Relaxed surfaces of CsMgF3 (Pm-3m)

Miller indices refer to the conventional cell with roughly a = 4.2 Å. A slab's termination, or an adsorbate's site, needn't be the most stable one. Unless it was free, the lattice is the bulk crystal's, which may come from another functional.

A (211) slab (6 Cs, 18 F and 6 Mg atoms), relaxed in r2SCAN:
30
Lattice="5.9312 0 0 0 7.2641 0 0 0 26.6531" pbc="T T F"
F 5.834 6.82 8.011
Cs 5.832 2.352 8.528
F 2.868 2.536 9.163
Mg 5.833 5.868 9.545
F 1.388 4.789 9.959
F 4.347 4.789 9.959
Cs 2.867 0.081 10.502
Mg 2.867 3.612 10.733
F 5.833 0.006 10.866
F 1.35 2.391 11.604
F 4.384 2.391 11.604
F 2.867 4.878 12.424
Mg 5.832 1.214 12.511
Cs 5.832 4.795 12.585
F 1.384 0 13.327
F 4.35 0 13.326
Cs 2.867 2.47 14.068
Mg 2.867 6.05 14.142
F 5.833 2.386 14.229
F 1.419 4.873 15.049
F 4.316 4.873 15.049
F 2.868 7.258 15.787
Mg 5.833 3.652 15.92
Cs 5.833 7.183 16.151
F 1.381 2.476 16.694
F 4.354 2.475 16.695
Mg 2.867 1.396 17.108
F 5.833 4.728 17.49
Cs 2.867 4.912 18.125
F 2.868 0.445 18.642

A (211) slab (6 Cs, 18 F and 6 Mg atoms), relaxed in r2SCAN with the first 10 atoms held:
30
Lattice="5.9312 0 0 0 7.2641 0 0 0 25.797" pbc="T T F"
F 1.483 2.421 11.614
F 4.448 2.421 11.614
Mg 0 1.211 12.47
Cs 0 4.843 12.47
F 2.966 4.843 12.47
F 1.483 0 13.327
F 4.448 0 13.327
F 0 2.421 14.183
Cs 2.966 2.421 14.183
Mg 2.966 6.053 14.183
Cs 0 2.255 8.16
F 1.252 6.87 8.213
F 4.679 6.87 8.213
F 2.966 2.606 9.048
Mg 0 5.987 9.302
F 1.399 4.787 10.045
F 4.532 4.787 10.045
Cs 2.966 0.106 10.303
Mg 2.966 3.668 10.575
F 0 7.251 10.928
F 1.568 4.875 15.218
F 4.363 4.875 15.218
Cs 0 7.232 15.826
Mg 0 3.75 15.864
F 2.966 7.195 16.063
F 1.405 2.5 16.894
F 4.526 2.5 16.894
Mg 2.966 1.549 16.953
F 0 4.825 17.504
Cs 2.966 4.932 17.93

A (210) slab (12 Cs, 36 F and 12 Mg atoms), relaxed in r2SCAN:
60
Lattice="8.3879 0 0 0 9.378 0 0 0 27.6336" pbc="T T F"
Cs 8.371 9.295 8.04
F 2.018 3.982 8.128
F 7.705 2.736 8.672
F 4.36 2.741 9.104
F 2.007 7.705 9.23
F 6.412 7.599 9.26
Mg 2.473 2.772 9.405
Cs 4.146 5.899 9.411
Mg 6.147 2.554 9.6
Cs 0.063 5.576 9.667
F 2.078 1.016 10.013
F 6.286 0.805 10.231
F 2.21 3.773 11.037
F 6.244 3.798 11.037
Mg 2.122 8.429 10.998
Mg 6.286 8.358 11.03
F 0.034 8.475 11.037
F 4.185 8.422 11.054
F 2.131 6.538 11.857
F 6.288 6.528 11.905
Cs 0.041 1.872 11.971
Cs 4.199 1.794 12.106
F 0.023 4.706 12.755
F 4.216 4.692 12.842
Mg 6.274 4.748 12.827
Mg 2.156 4.764 12.813
F 2.104 0.01 12.907
F 6.317 9.37 12.96
F 2.117 2.803 13.833
F 6.311 2.824 13.801
Cs 0.016 7.497 13.797
Cs 4.21 7.508 13.836
F 2.123 5.634 14.673
F 6.297 5.617 14.727
F 0.022 0.935 14.792
Mg 2.08 0.879 14.807
Mg 6.35 0.863 14.821
F 4.217 0.921 14.878
Cs 0.005 3.833 15.527
Cs 4.235 3.755 15.663
F 2.094 8.477 15.729
F 6.325 8.467 15.777
F 2.05 1.829 16.597
F 6.404 1.853 16.597
F 4.228 6.53 16.597
Mg 2.092 6.647 16.604
Mg 6.316 6.576 16.635
F 8.379 6.583 16.58
F 2.092 4.822 17.403
F 6.272 4.611 17.62
Cs 4.257 0.05 17.967
Mg 1.953 3.073 18.033
Mg 6.667 2.855 18.229
Cs 8.34 9.106 18.222
F 6.201 7.3 18.403
F 2.218 7.406 18.373
F 0.167 2.886 18.53
F 3.511 2.891 18.962
F 6.212 1.645 19.505
Cs 4.177 5.71 19.594

A (100) slab (4 Cs, 12 F and 4 Mg atoms), relaxed in r2SCAN with the first 10 atoms held:
20
Lattice="4.194 0 0 0 4.194 0 0 0 31.0588" pbc="T T F"
Cs 0 0 12.384
F 2.097 2.097 12.384
F 2.097 0 14.481
F 0 2.097 14.481
Mg 2.097 2.097 14.481
Cs 0 0 16.578
F 2.097 2.097 16.578
F 2.097 0 18.675
F 0 2.097 18.675
Mg 2.097 2.097 18.675
Cs 0 0 8.073
F 2.097 2.097 8.344
F 2.097 0 10.267
F 0 2.097 10.267
Mg 2.097 2.097 10.305
F 2.097 2.097 20.746
Cs 0 0 20.822
Mg 2.097 2.097 22.75
F 2.097 0 22.918
F 0 2.097 22.918

A (110) slab (5 Cs, 15 F and 5 Mg atoms), relaxed in r2SCAN:
25
Lattice="4.194 0 0 0 5.9312 0 0 0 31.2079" pbc="T T F"
F 2.097 1.062 8.363
Cs 0 2.875 9.06
F 0 5.843 9.831
Mg 2.097 0.106 9.956
F 2.097 4.42 11.078
F 2.097 1.6 11.205
F 0 3.034 12.596
Mg 2.097 3.039 12.6
Cs 0 0.055 12.686
F 2.097 1.539 14.128
F 2.097 4.514 14.111
F 0 0.056 15.604
Mg 2.097 0.067 15.604
Cs 0 3.025 15.604
F 2.097 1.539 17.08
F 2.097 4.514 17.097
Cs 0 0.055 18.522
F 0 3.034 18.612
Mg 2.097 3.039 18.607
F 2.097 1.6 20.003
F 2.097 4.42 20.13
Mg 2.097 0.106 21.252
F 0 5.843 21.377
Cs 0 2.875 22.148
F 2.097 1.062 22.845
